Relaxed surfaces of La6Rh5 (Pnnm)

Miller indices refer to the conventional cell with roughly a = 7.5 Å, b = 6.0 Å, c = 13.0 Å. A slab's termination, or an adsorbate's site, needn't be the most stable one. Unless it was free, the lattice is the bulk crystal's, which may come from another functional.

A (100) slab (24 La and 20 Rh atoms), relaxed in r2SCAN:
44
Lattice="6.0391 0 0 0 13.0593 0 0 0 29.4687" pbc="T T F"
La 1.577 2.338 8.047
La 1.562 6.53 7.976
La 1.577 10.721 8.047
Rh 6.034 4.316 9.013
Rh 6.034 8.744 9.013
Rh 2.714 0 9.075
Rh 3.093 4.357 9.055
Rh 3.093 8.702 9.055
La 4.599 6.53 10.333
La 4.454 2.205 10.376
La 4.454 10.854 10.376
La 1.522 0 11.593
La 1.456 4.347 11.578
La 1.456 8.712 11.578
Rh 0.003 2.158 12.85
Rh 0.002 6.53 12.835
Rh 0.003 10.902 12.85
Rh 3.027 2.204 12.854
Rh 3.027 10.855 12.854
La 4.509 0 14.065
La 4.606 4.339 14.102
La 4.606 8.72 14.102
La 1.587 2.191 15.366
La 1.49 6.53 15.403
La 1.587 10.869 15.366
Rh 3.022 0 16.634
Rh 0.007 4.325 16.615
Rh 3.022 4.372 16.619
Rh 0.007 8.734 16.615
Rh 3.022 8.687 16.619
La 4.476 2.183 17.89
La 4.542 6.53 17.876
La 4.476 10.877 17.89
La 1.579 0 19.135
La 1.435 4.325 19.093
La 1.435 8.735 19.093
Rh 0.073 2.173 20.414
Rh 5.734 6.53 20.393
Rh 0.073 10.887 20.414
Rh 3.014 2.214 20.456
Rh 3.014 10.845 20.456
La 4.597 4.192 21.422
La 4.597 8.868 21.422
La 4.581 0 21.493

A (011) slab (24 La and 20 Rh atoms), relaxed in r2SCAN:
44
Lattice="7.5325 0 0 0 14.3881 0 0 0 25.5785" pbc="T T F"
La 4.985 7.012 7.963
La 6.314 14.206 7.963
Rh 3.94 4.598 8.571
Rh 7.358 11.792 8.571
La 2.697 1.985 8.688
La 1.069 9.18 8.688
Rh 7.358 6.681 9.224
Rh 3.941 13.875 9.224
La 6.387 3.887 9.516
La 4.912 11.081 9.516
Rh 0.154 1.36 9.844
Rh 3.612 8.554 9.844
La 2.408 5.932 10.416
La 1.358 13.126 10.416
Rh 3.83 3.284 11.066
Rh 7.468 10.478 11.066
La 5.098 0.704 11.421
La 6.201 7.898 11.421
Rh 7.519 5.269 11.874
Rh 3.78 12.463 11.874
La 1.312 2.674 12.278
La 2.455 9.868 12.278
La 5.078 4.52 13.3
La 6.221 11.714 13.3
Rh 3.753 1.925 13.704
Rh 0.014 9.119 13.704
La 1.332 6.49 14.158
La 2.434 13.684 14.158
Rh 0.064 3.91 14.513
Rh 3.702 11.105 14.513
La 6.174 1.262 15.163
La 5.124 8.456 15.163
Rh 3.92 5.834 15.735
Rh 7.378 13.028 15.735
La 2.621 3.307 16.063
La 1.145 10.501 16.063
Rh 3.592 0.513 16.355
Rh 0.174 7.707 16.355
La 6.463 5.209 16.891
La 4.836 12.403 16.891
Rh 0.174 2.596 17.008
Rh 3.592 9.79 17.008
La 1.219 0.182 17.615
La 2.547 7.376 17.615

A (102) slab (36 La and 30 Rh atoms), relaxed in r2SCAN with the first 29 atoms held:
66
Lattice="6.0391 0 0 0 19.9374 0 0 0 31.2514" pbc="T T F"
Rh 0 1.431 12.734
La 1.579 14.727 12.715
La 4.46 8.073 12.754
Rh 0 5.716 13.542
Rh 3.02 5.687 13.575
La 4.505 12.341 13.55
La 1.441 18.976 13.564
La 1.485 3.336 14.385
Rh 0 9.99 14.361
Rh 3.02 9.961 14.394
La 4.46 16.639 14.372
La 4.598 0.95 15.221
La 1.441 7.604 15.182
Rh 3.02 14.246 15.201
La 4.554 5.218 16.017
La 1.579 11.853 16.031
Rh 0 18.501 16.042
Rh 3.02 18.53 16.009
Rh 3.02 2.867 16.828
La 4.598 9.516 16.839
Rh 0 2.838 16.861
La 1.534 16.15 16.852
La 1.579 0.481 17.649
Rh 0 7.123 17.668
La 4.46 13.764 17.688
La 1.441 4.73 18.498
Rh 0 11.407 18.476
Rh 3.02 11.378 18.509
La 4.505 18.033 18.484
La 4.636 2.381 8.001
Rh 5.849 0.3 8.752
La 4.466 6.505 8.78
Rh 2.889 0.067 8.863
Rh 0.075 4.449 9.414
Rh 3.013 4.384 9.417
La 1.62 17.914 9.431
La 4.418 10.995 9.659
Rh 3.269 8.575 10.237
La 1.469 1.987 10.353
La 4.639 15.051 10.382
Rh 0.022 12.76 11.029
Rh 2.955 12.772 11.024
La 1.589 6.197 11.116
La 4.548 19.466 11.171
Rh 0.042 17.022 11.828
Rh 3.044 17.045 11.836
La 4.61 3.87 11.9
La 1.542 10.451 11.941
La 4.486 2.433 19.288
La 1.472 9.008 19.307
Rh 0.026 15.777 19.415
Rh 3.076 15.731 19.455
La 4.573 6.625 20.125
La 1.449 13.352 20.057
Rh 2.884 0.005 20.26
La 1.65 17.738 20.82
La 4.518 10.891 20.879
Rh 6.035 4.217 21.031
Rh 3.09 4.268 20.996
La 1.597 2.071 21.635
Rh 3.019 8.506 21.834
La 4.731 14.882 21.805
Rh 5.947 8.501 21.861
Rh 5.986 12.895 22.38
La 1.573 6.093 22.465
La 1.379 10.112 23.171

A (210) slab (48 La and 40 Rh atoms), relaxed in r2SCAN with the first 39 atoms held:
88
Lattice="13.0593 0 0 0 14.2345 0 0 0 28.4228" pbc="T T F"
La 6.53 7.044 12.342
La 4.336 14.133 12.303
La 8.724 14.133 12.303
La 2.194 7.133 12.376
La 10.865 7.133 12.376
La 0 14.203 12.368
Rh 4.333 5.124 12.614
Rh 8.726 5.124 12.614
Rh 2.152 12.242 12.614
Rh 6.53 12.242 12.614
Rh 10.907 12.242 12.614
La 2.194 3.115 12.851
La 10.865 3.115 12.851
La 6.53 3.205 12.885
La 0 10.28 12.859
La 4.336 10.35 12.925
La 8.724 10.35 12.925
Rh 2.196 0.569 14.211
Rh 10.863 0.569 14.211
Rh 0 7.686 14.211
Rh 4.377 7.686 14.211
Rh 8.682 7.686 14.211
La 4.336 5.023 15.498
La 8.724 5.023 15.498
La 6.53 12.168 15.538
La 0 5.092 15.564
La 2.194 12.258 15.571
La 10.865 12.258 15.571
Rh 2.152 3.131 15.809
Rh 6.53 3.131 15.809
Rh 10.907 3.131 15.809
Rh 4.333 10.249 15.809
Rh 8.726 10.249 15.809
La 2.194 8.239 16.047
La 10.865 8.239 16.047
La 0 1.17 16.055
La 4.336 1.239 16.12
La 8.724 1.239 16.12
La 6.53 8.329 16.08
Rh 13.008 11.425 8.165
Rh 2.126 4.686 8.278
Rh 4.47 11.57 8.407
La 4.189 9.169 8.884
La 6.465 1.614 9.142
La 2.285 2.183 9.075
La 8.742 8.722 9.064
La 13.054 8.992 9.073
La 10.796 1.733 9.286
Rh 8.801 0.01 9.525
Rh 4.445 14.231 9.5
Rh 10.798 7.095 9.588
Rh 2.215 7.208 9.578
Rh 6.659 7.358 9.553
La 13.04 5.086 9.708
La 10.914 12.092 9.66
La 2.045 12.246 9.728
La 8.701 5.198 9.782
La 4.399 5.28 9.772
La 6.645 12.135 9.881
Rh 12.967 2.449 10.876
Rh 4.41 2.566 11.008
Rh 8.685 2.593 10.965
Rh 10.75 9.681 11.018
Rh 2.199 9.682 11.092
Rh 10.925 5.684 17.43
Rh 8.632 12.813 17.418
Rh 2.239 5.661 17.508
Rh 4.37 12.804 17.472
Rh 0.09 12.928 17.552
La 2.276 3.245 18.646
La 6.464 3.248 18.56
La 4.358 10.187 18.648
La 10.851 3.127 18.661
La 8.641 10.136 18.651
La 0.068 10.363 18.662
Rh 2.213 8.318 18.849
Rh 8.628 1.131 18.923
Rh 4.231 1.226 18.91
Rh 6.416 8.028 18.876
Rh 10.952 8.214 18.908
La 2.256 13.656 19.121
La 13.038 6.648 19.283
La 4.334 6.65 19.344
La 6.565 13.759 19.264
La 10.748 13.15 19.395
La 8.862 6.259 19.502
Rh 8.661 3.759 20.088
Rh 10.896 10.734 20.163

A (201) slab (36 La and 30 Rh atoms), relaxed in r2SCAN with the first 29 atoms held:
66
Lattice="6.0391 0 0 0 27.1832 0 0 0 28.3009" pbc="T T F"
La 4.554 6.619 12.024
Rh 0 15.66 12.039
Rh 3.02 15.702 12.027
La 1.579 24.724 12.028
Rh 3.02 0 12.636
La 1.441 9.075 12.622
La 4.598 18.108 12.65
La 4.46 2.459 13.243
Rh 0 11.524 13.232
Rh 3.02 11.481 13.244
La 1.485 20.564 13.248
La 1.441 4.859 13.838
La 4.505 13.937 13.833
Rh 0 23.019 13.837
Rh 3.02 22.977 13.849
Rh 0 7.318 14.445
La 1.579 16.393 14.431
La 4.46 25.426 14.459
Rh 3.02 18.841 15.042
La 1.534 0.698 15.057
La 4.598 9.776 15.053
Rh 0 18.799 15.054
Rh 3.02 3.154 15.646
La 1.579 12.177 15.647
La 4.554 21.254 15.642
Rh 0 3.112 15.658
La 1.441 23.71 16.241
La 4.598 5.56 16.269
Rh 3.02 14.635 16.255
La 1.62 25.814 7.991
Rh 2.842 0.749 8.562
Rh 5.908 0.987 8.654
La 4.656 3.133 9.037
La 1.46 21.803 9.127
Rh 3.097 23.866 9.595
Rh 6.031 23.925 9.585
La 1.635 6.108 9.725
Rh 2.852 8.244 10.308
Rh 5.87 8.467 10.33
La 4.488 26.396 10.305
La 1.42 17.362 10.471
La 4.566 10.565 10.817
Rh 0.303 19.755 10.818
La 1.523 1.754 10.9
Rh 0.035 4.195 11.338
Rh 3.072 4.194 11.342
La 4.614 22.287 11.463
La 1.517 13.337 11.59
La 4.402 16.929 16.625
La 1.453 8.056 16.841
Rh 0.065 26.129 17.044
Rh 3.008 26.088 17.026
La 4.502 1.384 17.413
La 1.344 19.747 17.394
Rh 0.023 10.525 17.525
Rh 2.972 10.512 17.517
La 4.418 12.737 17.915
Rh 0.088 21.777 17.9
La 1.559 3.9 18.005
La 4.669 24.503 18.556
Rh 0.035 6.341 18.748
Rh 2.962 6.362 18.721
La 4.532 8.823 19.141
La 1.699 0.118 19.373
Rh 3.067 2.053 19.718
La 4.446 4.905 20.23

A (112) slab (36 La and 30 Rh atoms), relaxed in r2SCAN:
66
Lattice="9.6545 0 0 -2.0993 16.1043 0 0 0 28.4046" pbc="T T F"
Rh 4.664 8.83 8.304
La 6.437 10.472 8.791
La 0.032 13.376 9.054
La 0.204 7.784 9.371
Rh -0.143 10.671 9.395
La 2.838 10.502 9.512
Rh 2.809 7.415 9.793
La 3.026 4.657 9.889
Rh 1.554 15.225 10.062
La 5.805 7.043 10.186
Rh 4.605 12.239 10.398
La 5.811 1.126 10.504
Rh 5.479 4.076 10.482
La 8.544 3.799 10.701
Rh 7.648 9.009 11.025
Rh 8.461 1.053 11.131
La 1.779 0.757 11.403
La 6.467 14.212 11.363
Rh 0.905 5.817 11.461
Rh -0.333 13.984 11.824
La 2.711 13.75 12.044
La -0.255 11.043 12.067
La 2.771 7.815 12.644
La 5.624 10.623 12.59
Rh 5.742 7.675 12.956
Rh 4.543 15.758 12.96
La 8.662 7.424 13.131
La 5.779 4.739 13.204
Rh 8.665 4.53 13.457
Rh 7.475 12.636 13.635
La 1.879 4.243 13.766
La 8.646 1.654 13.91
Rh 1.889 1.379 14.202
Rh 0.839 9.431 14.202
La 4.786 1.103 14.495
La -0.2 14.619 14.639
Rh 3.858 6.226 14.769
Rh 2.667 14.331 14.948
La 5.553 14.123 15.2
La 2.671 11.437 15.274
Rh 6.79 3.104 15.444
Rh 5.591 11.187 15.449
La 5.709 8.238 15.815
La -1.093 11.047 15.76
La 1.933 7.818 16.338
La 8.622 5.111 16.36
Rh 2.011 4.878 16.58
Rh 0.773 13.044 16.944
La 1.999 2 17.002
La 4.866 4.649 17.041
Rh 4.971 1.704 17.273
Rh 3.685 9.852 17.379
La 2.789 15.062 17.703
La 7.621 1.631 17.9
Rh 5.854 14.785 17.923
Rh 6.728 6.623 18.007
La 5.528 11.819 18.219
Rh 0.125 3.636 18.343
La -1.348 14.204 18.516
Rh -1.131 11.446 18.611
La 8.494 8.36 18.893
Rh 1.821 8.191 19.009
La 1.474 11.078 19.033
La 1.646 5.486 19.351
La 4.896 8.39 19.614
Rh 6.668 10.031 20.1

A (010) slab (48 La and 40 Rh atoms), relaxed in r2SCAN with the first 34 atoms held:
88
Lattice="15.076 0 0 7.549 13.0498 0 0 0 27.7182" pbc="T T F"
La 5.005 0 12.28
La 8.807 2.192 12.28
La 5.034 4.342 12.325
La 16.318 6.524 12.28
La 5.043 8.717 12.28
La 16.346 10.867 12.325
La 12.543 0 12.418
La 1.269 2.192 12.418
La 12.572 4.342 12.374
La 8.78 6.524 12.418
La 12.581 8.717 12.418
La 8.808 10.867 12.374
Rh 0 0 13.859
Rh 3.792 2.187 13.859
Rh 11.292 2.165 13.859
Rh 7.521 4.338 13.859
Rh 15.097 4.36 13.859
Rh 11.312 6.525 13.859
Rh 7.528 8.69 13.859
Rh 15.104 8.712 13.859
Rh 11.333 10.885 13.859
Rh 18.833 10.863 13.859
La 2.533 0 15.3
La 13.817 2.183 15.344
La 10.044 4.333 15.3
La 13.845 6.525 15.3
La 10.053 8.708 15.344
La 6.28 10.858 15.3
La 10.071 0 15.438
La 6.279 2.183 15.393
La 2.506 4.333 15.438
La 6.307 6.525 15.438
La 17.591 8.708 15.393
La 13.818 10.858 15.438
Rh 11.376 2.051 8.196
Rh 3.708 2.232 8.216
Rh 7.582 4.407 8.206
Rh 11.222 10.732 8.187
La 9.992 4.206 9.121
La 6.283 2.159 9.244
La 10.006 8.853 9.243
La 2.484 0.017 9.289
La 10.076 0.001 9.336
La 13.768 2.178 9.35
La 2.606 4.312 9.267
La 6.339 6.532 9.34
La 13.78 10.822 9.336
La 14.037 6.516 9.382
La 17.647 8.686 9.401
La 21.372 10.961 9.455
Rh 15.098 12.99 10.641
Rh 15.04 4.452 10.722
Rh 18.859 6.557 10.659
Rh 15.082 8.639 10.749
Rh 7.577 8.724 10.75
Rh 18.844 10.834 10.789
Rh 22.576 13.044 10.761
Rh 7.564 4.371 10.948
Rh 11.34 10.842 10.947
Rh 3.783 2.187 10.96
Rh 11.279 2.2 10.952
Rh 15.093 4.288 16.768
Rh 7.561 8.707 16.774
Rh 15.094 8.726 16.756
Rh 18.875 10.901 16.792
Rh 7.526 4.325 16.935
Rh 7.498 0.049 17.048
Rh 11.283 2.135 16.969
Rh 3.754 2.18 16.959
Rh 11.325 6.488 16.954
Rh 11.285 10.923 16.967
Rh 3.814 6.495 17.079
La 4.988 0.004 18.297
La 8.756 2.177 18.292
La 12.584 4.341 18.311
La 5.042 4.386 18.309
La 8.852 6.524 18.348
La 12.597 8.649 18.398
La 5.09 8.753 18.426
La 12.403 0.006 18.526
La 16.399 2.335 18.497
La 16.301 6.536 18.478
La 8.872 10.687 18.476
La 16.316 10.875 18.477
Rh 15.117 4.195 19.531
Rh 7.741 8.739 19.541
Rh 14.964 8.688 19.493
Rh 18.932 11.073 19.548
